Relaxed structures from a DFT study of Ru at the coincidence interface of Ir(111) with Ti-terminated TiN(111)

They can include metastable forms and reference structures, such as a clean host or a free molecule. Learned potentials proposed many of the starting structures, and made any amorphous part.

A periodic cell (Ir95N39RuTi52), relaxed in r2SCAN with the first 42 atoms held:
187
Lattice="10.8748 0 0 -5.4374 9.4178 0 5.4374 -3.1393 22.7769" pbc="T T T"
N 8.325 -2.415 18.509
N 11.258 -1.698 18.538
N 14.237 -1.001 18.509
N 6.295 -0.256 18.518
N 9.211 0.513 18.538
N 12.149 1.181 18.538
N 10.056 3.412 18.509
N 2.066 4.091 18.518
N 7.945 5.579 18.518
N -0.002 6.277 18.484
N 4.222 1.892 18.575
N 7.121 2.71 18.575
N 4.963 4.812 18.575
Ti 12.946 -2.128 19.702
Ti 5.066 -1.48 19.694
Ti 7.995 -0.733 19.702
Ti 10.873 -0.001 19.678
Ti 2.955 0.66 19.691
Ti 5.984 1.402 19.691
Ti 8.822 2.229 19.691
Ti 11.678 2.857 19.702
Ti 3.658 3.531 19.691
Ti 6.664 4.481 19.691
Ti 9.62 5.127 19.694
Ti 1.621 5.767 19.694
Ti 4.53 6.526 19.691
Ir 9.544 -0.803 21.832
Ir 12.232 -0.751 21.832
Ir 10.843 1.551 21.832
Ir -0.002 6.277 21.841
Ir 4.015 -0.765 21.875
Ir 6.721 -0.771 21.879
Ir 8.104 1.493 21.891
Ir 2.676 1.65 21.891
Ir 9.526 3.86 21.875
Ir 1.407 3.979 21.879
Ir 8.178 6.206 21.879
Ir 2.766 6.319 21.875
Ir 5.526 6.272 21.891
Ir 5.365 1.597 22.014
Ir 6.806 3.848 22.014
Ir 4.136 3.97 22.014
Ir -0.026 1.56 1.38
Ir 2.7 1.571 1.368
Ir 5.458 1.572 1.367
Ir 8.159 1.558 1.368
Ir -1.407 3.926 1.406
Ir 1.317 3.899 1.4
Ir 4.063 3.903 1.368
Ir 6.779 3.945 1.367
Ir 2.737 6.242 1.407
Ir -2.727 6.326 1.401
Ir -0.004 6.28 1.443
Ir 5.441 6.292 1.37
Ir 1.396 8.614 1.4
Ir 4.094 8.621 1.381
Ir -4.081 8.659 1.38
Ir -1.342 8.671 1.405
Ir 1.35 0.796 3.592
Ir 4.077 0.803 3.599
Ir 6.796 0.785 3.597
Ir 9.506 0.78 3.592
Ir -0.024 3.133 3.596
Ir 2.71 3.14 3.597
Ir 5.432 3.142 3.594
Ir 8.136 3.138 3.6
Ir -1.375 5.5 3.611
Ir 1.357 5.484 3.611
Ir 4.084 5.485 3.599
Ir 6.791 5.5 3.596
Ir 2.732 7.839 3.595
Ir -2.724 7.873 3.596
Ir 0.003 7.859 3.61
Ir 5.44 7.85 3.592
Ir 2.716 0.005 5.815
Ir 5.45 0.011 5.811
Ir 8.166 0.007 5.811
Ir 10.869 0.005 5.819
Ir 1.348 2.345 5.813
Ir 4.076 2.35 5.822
Ir 6.796 2.365 5.821
Ir 9.507 2.362 5.815
Ir -0.015 4.713 5.812
Ir 2.71 4.693 5.811
Ir 5.424 4.714 5.821
Ir 8.134 4.726 5.813
Ir -1.362 7.076 5.811
Ir 1.357 7.06 5.81
Ir 4.071 7.065 5.815
Ir 6.781 7.08 5.813
Ir 4.114 -0.761 8.009
Ir 6.829 -0.788 8.001
Ir 9.521 -0.8 8.042
Ir 12.24 -0.759 8.042
Ir 2.726 1.576 8.043
Ir 5.453 1.585 8.03
Ir 8.143 1.588 8.041
Ir 10.845 1.577 8.042
Ir 1.325 3.903 8.004
Ir 4.069 3.906 8.03
Ir 6.771 3.943 8.03
Ir 9.473 3.96 8.011
Ir 2.704 6.238 8.007
Ru -0.01 6.285 7.972
Ir 5.422 6.271 8.041
Ir 8.136 6.321 8.003
Ir 1.285 5.461 10.164
Ir -1.378 5.577 10.169
Ir 0.058 7.827 10.163
Ir 4.142 0.779 10.305
Ir 6.849 0.768 10.306
Ir 9.508 0.758 10.349
Ir 2.66 3.111 10.31
Ir 5.431 3.146 10.347
Ir -0.096 3.155 10.293
Ir 8.125 3.216 10.304
Ir 4.017 5.447 10.303
Ir 6.775 5.562 10.31
Ir 2.744 7.775 10.287
Ir -2.675 7.93 10.294
Ir 1.323 0.81 10.354
Ir 5.459 7.873 10.351
Ti 4.889 -1.418 12.495
Ti 7.919 -0.667 12.494
Ti 10.873 -0.008 12.508
Ti 2.877 0.723 12.484
Ti 5.804 1.472 12.491
Ti 8.8 2.123 12.482
Ti 0.902 2.88 12.495
Ti 3.814 3.641 12.491
Ti 6.691 4.283 12.492
Ti 9.65 4.929 12.493
Ti 1.779 5.874 12.493
Ti 4.634 6.55 12.483
Ti 7.489 7.18 12.493
N 9.597 -1.189 13.645
N 12.534 -0.521 13.647
N 10.486 1.69 13.646
N 0.473 4.596 13.61
N -1.687 6.7 13.611
N 1.215 7.516 13.607
N 4.577 0.246 13.664
N 7.508 0.994 13.674
N 2.546 2.408 13.674
N 5.437 3.134 13.7
N 8.366 3.833 13.665
N 3.37 5.319 13.667
N 6.255 5.999 13.676
Ti 6.262 -0.238 14.842
Ti 2.103 4.104 14.845
Ti 7.944 5.536 14.843
Ti -0.001 6.272 14.807
Ti 11.276 -1.702 14.869
Ti 3.33 -0.983 14.854
Ti 9.201 0.496 14.867
Ti 12.141 1.193 14.869
Ti 4.187 1.921 14.861
Ti 7.112 2.661 14.859
Ti 10.053 3.369 14.854
Ti 5.01 4.823 14.86
Ti 2.925 7.016 14.852
N 12.956 -2.19 16.087
N 5.015 -1.457 16.073
N 7.939 -0.715 16.086
N 10.873 -0.004 16.092
N 2.933 0.707 16.098
N 5.858 1.449 16.11
N 8.79 2.182 16.098
N 11.725 2.893 16.086
N 3.765 3.613 16.111
N 6.686 4.343 16.111
N 9.624 5.067 16.073
N 1.67 5.796 16.073
N 4.584 6.517 16.098
Ti 6.684 -1.929 17.324
Ti 9.605 -1.201 17.316
Ti 12.545 -0.502 17.317
Ti 4.609 0.229 17.341
Ti 7.542 0.975 17.33
Ti 10.47 1.694 17.315
Ti 2.509 2.394 17.331
Ti 8.366 3.875 17.341
Ti 0.425 4.587 17.325
Ti 3.333 5.305 17.34
Ti 6.256 6.041 17.331
Ti 9.198 6.749 17.326
Ti 5.436 3.137 17.377

A periodic cell (Ir95N39RuTi52), relaxed in r2SCAN with the first 42 atoms held:
187
Lattice="10.8748 0 0 -5.4374 9.4178 0 5.4374 -3.1393 22.7769" pbc="T T T"
N 8.325 -2.415 18.509
N 11.258 -1.698 18.538
N 14.237 -1.001 18.509
N 6.295 -0.256 18.518
N 9.211 0.513 18.538
N 12.149 1.181 18.538
N 10.056 3.412 18.509
N 2.066 4.091 18.518
N 7.945 5.579 18.518
N -0.002 6.277 18.484
N 4.222 1.892 18.575
N 7.121 2.71 18.575
N 4.963 4.812 18.575
Ti 12.946 -2.128 19.702
Ti 5.066 -1.48 19.694
Ti 7.995 -0.733 19.702
Ti 10.873 -0.001 19.678
Ti 2.955 0.66 19.691
Ti 5.984 1.402 19.691
Ti 8.822 2.229 19.691
Ti 11.678 2.857 19.702
Ti 3.658 3.531 19.691
Ti 6.664 4.481 19.691
Ti 9.62 5.127 19.694
Ti 1.621 5.767 19.694
Ti 4.53 6.526 19.691
Ir 9.544 -0.803 21.832
Ir 12.232 -0.751 21.832
Ir 10.843 1.551 21.832
Ir -0.002 6.277 21.841
Ir 4.015 -0.765 21.875
Ir 6.721 -0.771 21.879
Ir 8.104 1.493 21.891
Ir 2.676 1.65 21.891
Ir 9.526 3.86 21.875
Ir 1.407 3.979 21.879
Ir 8.178 6.206 21.879
Ir 2.766 6.319 21.875
Ir 5.526 6.272 21.891
Ir 5.365 1.597 22.014
Ir 6.806 3.848 22.014
Ir 4.136 3.97 22.014
Ir -0.026 1.56 1.38
Ir 2.699 1.571 1.367
Ir 5.456 1.572 1.367
Ir 8.159 1.558 1.367
Ir -1.407 3.925 1.405
Ir 1.317 3.899 1.401
Ir 4.063 3.903 1.368
Ir 6.778 3.945 1.367
Ir 2.736 6.242 1.407
Ir -2.728 6.326 1.401
Ir -0.004 6.28 1.443
Ir 5.44 6.292 1.37
Ir 1.395 8.614 1.4
Ir 4.093 8.621 1.381
Ir -4.082 8.659 1.38
Ir -1.344 8.671 1.406
Ir 1.346 0.797 3.586
Ir 4.076 0.803 3.599
Ir 6.796 0.787 3.592
Ir 9.504 0.78 3.592
Ir -0.026 3.135 3.6
Ir 2.709 3.138 3.597
Ir 5.431 3.141 3.594
Ir 8.134 3.137 3.599
Ir -1.378 5.498 3.607
Ir 1.356 5.484 3.611
Ir 4.084 5.485 3.599
Ir 6.79 5.5 3.596
Ir 2.729 7.839 3.6
Ir -2.724 7.873 3.601
Ir 0.001 7.861 3.61
Ir 5.439 7.851 3.592
Ir 2.719 0.004 5.823
Ir 5.438 0.006 5.824
Ir 8.162 0.009 5.811
Ir 10.869 0.005 5.817
Ir 1.349 2.341 5.813
Ir 4.075 2.349 5.821
Ir 6.792 2.364 5.82
Ir 9.504 2.359 5.816
Ir -0.018 4.705 5.803
Ir 2.709 4.691 5.812
Ir 5.423 4.712 5.821
Ir 8.132 4.727 5.812
Ir -1.373 7.088 5.809
Ir 1.361 7.064 5.801
Ir 4.071 7.066 5.816
Ir 6.778 7.08 5.814
Ru 4.111 -0.751 8.008
Ir 6.821 -0.779 8
Ir 9.521 -0.799 8.042
Ir 12.245 -0.757 8.042
Ir 2.732 1.567 8.044
Ir 5.446 1.577 8.029
Ir 8.139 1.587 8.041
Ir 10.845 1.573 8.043
Ir 1.33 3.894 8.006
Ir 4.069 3.903 8.031
Ir 6.769 3.943 8.031
Ir 9.466 3.952 8.011
Ir 2.711 6.238 8.007
Ir -0.018 6.294 7.967
Ir 5.421 6.272 8.04
Ir 8.129 6.329 8.005
Ir 1.285 5.46 10.172
Ir -1.384 5.578 10.175
Ir 0.052 7.834 10.161
Ir 4.137 0.778 10.297
Ir 6.846 0.766 10.309
Ir 9.506 0.757 10.35
Ir 2.66 3.108 10.312
Ir 5.429 3.145 10.347
Ir -0.097 3.152 10.293
Ir 8.123 3.215 10.306
Ir 4.015 5.447 10.303
Ir 6.77 5.563 10.312
Ir 2.743 7.776 10.286
Ir -2.676 7.934 10.284
Ir 1.322 0.808 10.354
Ir 5.457 7.873 10.35
Ti 4.89 -1.416 12.493
Ti 7.921 -0.667 12.495
Ti 10.875 -0.009 12.507
Ti 2.877 0.724 12.484
Ti 5.806 1.474 12.491
Ti 8.801 2.122 12.483
Ti 0.903 2.881 12.496
Ti 3.815 3.641 12.492
Ti 6.693 4.283 12.493
Ti 9.65 4.929 12.494
Ti 1.782 5.87 12.495
Ti 4.637 6.549 12.483
Ti 7.492 7.178 12.49
N 9.598 -1.19 13.645
N 12.536 -0.522 13.645
N 10.487 1.69 13.646
N 0.475 4.596 13.612
N -1.685 6.7 13.61
N 1.216 7.516 13.605
N 4.578 0.247 13.663
N 7.509 0.994 13.674
N 2.547 2.408 13.675
N 5.438 3.135 13.7
N 8.367 3.833 13.666
N 3.372 5.319 13.669
N 6.257 6 13.676
Ti 6.263 -0.238 14.841
Ti 2.104 4.104 14.846
Ti 7.945 5.536 14.843
Ti 0.001 6.273 14.807
Ti 11.278 -1.702 14.868
Ti 3.331 -0.983 14.853
Ti 9.202 0.495 14.867
Ti 12.142 1.193 14.868
Ti 4.188 1.921 14.86
Ti 7.113 2.661 14.859
Ti 10.054 3.369 14.855
Ti 5.012 4.824 14.86
Ti 2.927 7.016 14.853
N 12.957 -2.189 16.086
N 5.015 -1.457 16.073
N 7.939 -0.715 16.085
N 10.874 -0.004 16.092
N 2.933 0.707 16.098
N 5.858 1.449 16.11
N 8.791 2.182 16.098
N 11.726 2.893 16.086
N 3.767 3.613 16.111
N 6.687 4.343 16.111
N 9.624 5.067 16.073
N 1.671 5.796 16.074
N 4.585 6.517 16.099
Ti 6.685 -1.929 17.324
Ti 9.605 -1.201 17.316
Ti 12.545 -0.502 17.317
Ti 4.609 0.229 17.34
Ti 7.542 0.975 17.33
Ti 10.47 1.694 17.316
Ti 2.509 2.394 17.331
Ti 8.366 3.875 17.341
Ti 0.425 4.587 17.325
Ti 3.333 5.305 17.34
Ti 6.257 6.041 17.331
Ti 9.198 6.749 17.326
Ti 5.436 3.137 17.377

A periodic cell (Ir95N39RuTi52), relaxed in r2SCAN with the first 42 atoms held:
187
Lattice="10.8748 0 0 -5.4374 9.4178 0 5.4374 -3.1393 22.7769" pbc="T T T"
N 8.325 -2.415 18.509
N 11.258 -1.698 18.538
N 14.237 -1.001 18.509
N 6.295 -0.256 18.518
N 9.211 0.513 18.538
N 12.149 1.181 18.538
N 10.056 3.412 18.509
N 2.066 4.091 18.518
N 7.945 5.579 18.518
N -0.002 6.277 18.484
N 4.222 1.892 18.575
N 7.121 2.71 18.575
N 4.963 4.812 18.575
Ti 12.946 -2.128 19.702
Ti 5.066 -1.48 19.694
Ti 7.995 -0.733 19.702
Ti 10.873 -0.001 19.678
Ti 2.955 0.66 19.691
Ti 5.984 1.402 19.691
Ti 8.822 2.229 19.691
Ti 11.678 2.857 19.702
Ti 3.658 3.531 19.691
Ti 6.664 4.481 19.691
Ti 9.62 5.127 19.694
Ti 1.621 5.767 19.694
Ti 4.53 6.526 19.691
Ir 9.544 -0.803 21.832
Ir 12.232 -0.751 21.832
Ir 10.843 1.551 21.832
Ir -0.002 6.277 21.841
Ir 4.015 -0.765 21.875
Ir 6.721 -0.771 21.879
Ir 8.104 1.493 21.891
Ir 2.676 1.65 21.891
Ir 9.526 3.86 21.875
Ir 1.407 3.979 21.879
Ir 8.178 6.206 21.879
Ir 2.766 6.319 21.875
Ir 5.526 6.272 21.891
Ir 5.365 1.597 22.014
Ir 6.806 3.848 22.014
Ir 4.136 3.97 22.014
Ir -0.026 1.561 1.38
Ir 2.701 1.572 1.368
Ir 5.458 1.572 1.367
Ir 8.16 1.559 1.368
Ir -1.406 3.925 1.406
Ir 1.318 3.899 1.401
Ir 4.063 3.903 1.368
Ir 6.779 3.946 1.368
Ir 2.737 6.243 1.406
Ir -2.726 6.326 1.401
Ir -0.003 6.28 1.443
Ir 5.441 6.293 1.369
Ir 1.397 8.614 1.4
Ir 4.095 8.622 1.381
Ir -4.081 8.66 1.379
Ir -1.342 8.672 1.406
Ir 1.35 0.795 3.587
Ir 4.077 0.805 3.599
Ir 6.797 0.787 3.596
Ir 9.508 0.781 3.592
Ir -0.023 3.136 3.601
Ir 2.711 3.14 3.597
Ir 5.432 3.143 3.594
Ir 8.137 3.139 3.6
Ir -1.377 5.502 3.606
Ir 1.359 5.484 3.611
Ir 4.088 5.486 3.593
Ir 6.791 5.5 3.596
Ir 2.732 7.838 3.599
Ir -2.722 7.873 3.6
Ir 0.004 7.86 3.61
Ir 5.441 7.851 3.592
Ir 2.715 0.01 5.814
Ir 5.45 0.013 5.812
Ir 8.168 0.009 5.812
Ir 10.871 0.007 5.817
Ir 1.351 2.353 5.825
Ir 4.076 2.353 5.821
Ir 6.796 2.368 5.821
Ir 9.507 2.361 5.816
Ir -0.006 4.701 5.812
Ir 2.706 4.69 5.821
Ir 5.422 4.714 5.82
Ir 8.136 4.726 5.813
Ir -1.368 7.079 5.801
Ir 1.366 7.065 5.801
Ir 4.074 7.064 5.815
Ir 6.78 7.08 5.814
Ir 4.109 -0.75 8.009
Ir 6.834 -0.778 8.003
Ir 9.524 -0.798 8.043
Ir 12.239 -0.755 8.042
Ir 2.721 1.587 8.043
Ir 5.452 1.589 8.03
Ir 8.145 1.59 8.041
Ir 10.85 1.586 8.043
Ru 1.333 3.897 8.003
Ir 4.06 3.906 8.03
Ir 6.771 3.944 8.03
Ir 9.48 3.951 8.01
Ir 2.711 6.232 8.007
Ir -0.004 6.28 7.967
Ir 5.422 6.271 8.04
Ir 8.129 6.321 8.005
Ir 1.288 5.454 10.164
Ir -1.377 5.576 10.175
Ir 0.06 7.833 10.168
Ir 4.141 0.781 10.306
Ir 6.851 0.771 10.307
Ir 9.509 0.759 10.349
Ir 2.659 3.112 10.299
Ir 5.431 3.147 10.347
Ir -0.093 3.152 10.286
Ir 8.127 3.217 10.306
Ir 4.015 5.447 10.304
Ir 6.774 5.562 10.31
Ir 2.747 7.777 10.287
Ir -2.675 7.932 10.295
Ir 1.324 0.813 10.356
Ir 5.46 7.876 10.351
Ti 4.89 -1.419 12.496
Ti 7.917 -0.668 12.495
Ti 10.873 -0.008 12.508
Ti 2.876 0.721 12.485
Ti 5.803 1.472 12.491
Ti 8.796 2.121 12.483
Ti 0.903 2.881 12.494
Ti 3.814 3.641 12.49
Ti 6.691 4.283 12.492
Ti 9.646 4.927 12.493
Ti 1.78 5.87 12.492
Ti 4.635 6.55 12.483
Ti 7.49 7.18 12.494
N 9.596 -1.19 13.645
N 12.534 -0.522 13.647
N 10.485 1.691 13.646
N 0.473 4.596 13.61
N -1.687 6.699 13.612
N 1.215 7.514 13.607
N 4.576 0.246 13.665
N 7.507 0.993 13.675
N 2.546 2.407 13.672
N 5.436 3.134 13.7
N 8.364 3.832 13.667
N 3.37 5.318 13.666
N 6.254 5.999 13.676
Ti 6.262 -0.238 14.842
Ti 2.102 4.104 14.844
Ti 7.943 5.535 14.844
Ti -0.001 6.271 14.807
Ti 11.276 -1.702 14.869
Ti 3.33 -0.983 14.855
Ti 9.201 0.495 14.867
Ti 12.14 1.193 14.868
Ti 4.187 1.92 14.86
Ti 7.11 2.661 14.859
Ti 10.052 3.369 14.854
Ti 5.009 4.823 14.86
Ti 2.925 7.015 14.852
N 12.956 -2.19 16.087
N 5.014 -1.458 16.073
N 7.939 -0.715 16.085
N 10.873 -0.004 16.092
N 2.932 0.707 16.098
N 5.857 1.448 16.111
N 8.79 2.182 16.098
N 11.725 2.893 16.086
N 3.765 3.613 16.111
N 6.686 4.343 16.111
N 9.624 5.066 16.074
N 1.67 5.796 16.073
N 4.584 6.516 16.098
Ti 6.684 -1.929 17.324
Ti 9.605 -1.201 17.316
Ti 12.545 -0.502 17.317
Ti 4.609 0.229 17.341
Ti 7.542 0.975 17.33
Ti 10.469 1.694 17.316
Ti 2.509 2.394 17.331
Ti 8.366 3.874 17.341
Ti 0.425 4.587 17.325
Ti 3.333 5.305 17.34
Ti 6.256 6.041 17.331
Ti 9.198 6.748 17.326
Ti 5.436 3.137 17.377

A periodic cell (Ir95N39RuTi52), relaxed in r2SCAN with the first 42 atoms held:
187
Lattice="10.8748 0 0 -5.4374 9.4178 0 5.4374 -3.1393 22.7769" pbc="T T T"
N 8.325 -2.415 18.509
N 11.258 -1.698 18.538
N 14.237 -1.001 18.509
N 6.295 -0.256 18.518
N 9.211 0.513 18.538
N 12.149 1.181 18.538
N 10.056 3.412 18.509
N 2.066 4.091 18.518
N 7.945 5.579 18.518
N -0.002 6.277 18.484
N 4.222 1.892 18.575
N 7.121 2.71 18.575
N 4.963 4.812 18.575
Ti 12.946 -2.128 19.702
Ti 5.066 -1.48 19.694
Ti 7.995 -0.733 19.702
Ti 10.873 -0.001 19.678
Ti 2.955 0.66 19.691
Ti 5.984 1.402 19.691
Ti 8.822 2.229 19.691
Ti 11.678 2.857 19.702
Ti 3.658 3.531 19.691
Ti 6.664 4.481 19.691
Ti 9.62 5.127 19.694
Ti 1.621 5.767 19.694
Ti 4.53 6.526 19.691
Ir 9.544 -0.803 21.832
Ir 12.232 -0.751 21.832
Ir 10.843 1.551 21.832
Ir -0.002 6.277 21.841
Ir 4.015 -0.765 21.875
Ir 6.721 -0.771 21.879
Ir 8.104 1.493 21.891
Ir 2.676 1.65 21.891
Ir 9.526 3.86 21.875
Ir 1.407 3.979 21.879
Ir 8.178 6.206 21.879
Ir 2.766 6.319 21.875
Ir 5.526 6.272 21.891
Ir 5.365 1.597 22.014
Ir 6.806 3.848 22.014
Ir 4.136 3.97 22.014
Ir -0.026 1.559 1.38
Ir 2.7 1.57 1.368
Ir 5.457 1.572 1.368
Ir 8.159 1.558 1.368
Ir -1.407 3.925 1.404
Ir 1.317 3.899 1.399
Ir 4.063 3.903 1.367
Ir 6.778 3.945 1.367
Ir 2.737 6.243 1.407
Ir -2.727 6.326 1.401
Ir -0.004 6.28 1.442
Ir 5.441 6.292 1.37
Ir 1.396 8.614 1.4
Ir 4.094 8.621 1.381
Ir -4.082 8.659 1.38
Ir -1.343 8.671 1.405
Ir 1.35 0.796 3.591
Ir 4.077 0.804 3.6
Ir 6.795 0.787 3.598
Ir 9.505 0.78 3.592
Ir -0.025 3.134 3.6
Ir 2.708 3.14 3.591
Ir 5.432 3.141 3.595
Ir 8.136 3.138 3.595
Ir -1.376 5.499 3.611
Ir 1.358 5.483 3.61
Ir 4.084 5.483 3.599
Ir 6.79 5.498 3.597
Ir 2.73 7.838 3.6
Ir -2.722 7.872 3.6
Ir 0.003 7.858 3.604
Ir 5.44 7.85 3.592
Ir 2.716 0.007 5.817
Ir 5.45 0.019 5.821
Ir 8.165 0.009 5.812
Ir 10.869 0.005 5.819
Ir 1.351 2.344 5.812
Ir 4.083 2.346 5.832
Ir 6.787 2.361 5.832
Ir 9.503 2.36 5.814
Ir -0.015 4.704 5.803
Ir 2.712 4.689 5.811
Ir 5.424 4.711 5.821
Ir 8.132 4.723 5.812
Ir -1.369 7.082 5.801
Ir 1.362 7.065 5.8
Ir 4.072 7.063 5.816
Ir 6.779 7.079 5.814
Ir 6.828 -0.77 8.002
Ir 9.521 -0.799 8.042
Ir 12.238 -0.758 8.043
Ir 4.112 -0.744 8.01
Ir 2.735 1.575 8.043
Ru 5.453 1.586 8.023
Ir 8.132 1.588 8.041
Ir 10.845 1.574 8.043
Ir 1.333 3.892 8.005
Ir 4.077 3.895 8.031
Ir 6.765 3.933 8.031
Ir 9.466 3.948 8.011
Ir 2.714 6.238 8.008
Ir -0.011 6.286 7.967
Ir 5.422 6.269 8.041
Ir 8.126 6.32 8.005
Ir 1.289 5.458 10.171
Ir -1.382 5.575 10.174
Ir 0.058 7.833 10.168
Ir 4.142 0.781 10.295
Ir 6.848 0.768 10.298
Ir 2.663 3.107 10.311
Ir 5.432 3.145 10.338
Ir -0.096 3.151 10.293
Ir 8.123 3.213 10.306
Ir 4.018 5.446 10.304
Ir 6.773 5.562 10.311
Ir 2.746 7.776 10.288
Ir -2.676 7.931 10.294
Ir 1.322 0.809 10.354
Ir 9.507 0.757 10.35
Ir 5.459 7.873 10.351
Ti 4.891 -1.418 12.495
Ti 7.921 -0.669 12.496
Ti 10.874 -0.008 12.508
Ti 2.877 0.725 12.483
Ti 5.803 1.474 12.487
Ti 8.801 2.123 12.482
Ti 0.901 2.881 12.496
Ti 3.813 3.641 12.492
Ti 6.693 4.283 12.492
Ti 9.649 4.93 12.494
Ti 1.779 5.872 12.495
Ti 4.636 6.549 12.483
Ti 7.491 7.181 12.494
N 9.597 -1.189 13.646
N 12.536 -0.52 13.646
N 10.487 1.691 13.647
N 0.474 4.597 13.611
N -1.687 6.7 13.612
N 1.216 7.516 13.608
N 4.577 0.247 13.662
N 7.508 0.994 13.672
N 2.546 2.408 13.675
N 5.437 3.135 13.698
N 8.366 3.833 13.666
N 3.37 5.319 13.668
N 6.255 5.999 13.676
Ti 6.263 -0.237 14.841
Ti 2.103 4.104 14.846
Ti 7.944 5.536 14.844
Ti 0 6.272 14.809
Ti 11.277 -1.702 14.869
Ti 3.33 -0.982 14.853
Ti 9.201 0.496 14.867
Ti 12.141 1.193 14.868
Ti 4.188 1.921 14.859
Ti 7.111 2.661 14.858
Ti 10.053 3.369 14.855
Ti 5.011 4.823 14.86
Ti 2.926 7.016 14.853
N 12.956 -2.189 16.087
N 5.015 -1.456 16.073
N 7.939 -0.715 16.085
N 10.873 -0.004 16.092
N 2.933 0.707 16.098
N 5.858 1.449 16.11
N 8.79 2.182 16.098
N 11.725 2.893 16.087
N 3.766 3.613 16.111
N 6.686 4.343 16.111
N 9.624 5.067 16.074
N 1.67 5.796 16.074
N 4.585 6.517 16.098
Ti 6.684 -1.928 17.324
Ti 9.605 -1.201 17.316
Ti 12.545 -0.502 17.317
Ti 4.609 0.229 17.34
Ti 7.542 0.975 17.33
Ti 10.47 1.694 17.316
Ti 2.509 2.394 17.331
Ti 8.366 3.875 17.341
Ti 0.425 4.587 17.325
Ti 3.333 5.305 17.34
Ti 6.256 6.041 17.331
Ti 9.198 6.749 17.326
Ti 5.436 3.137 17.377
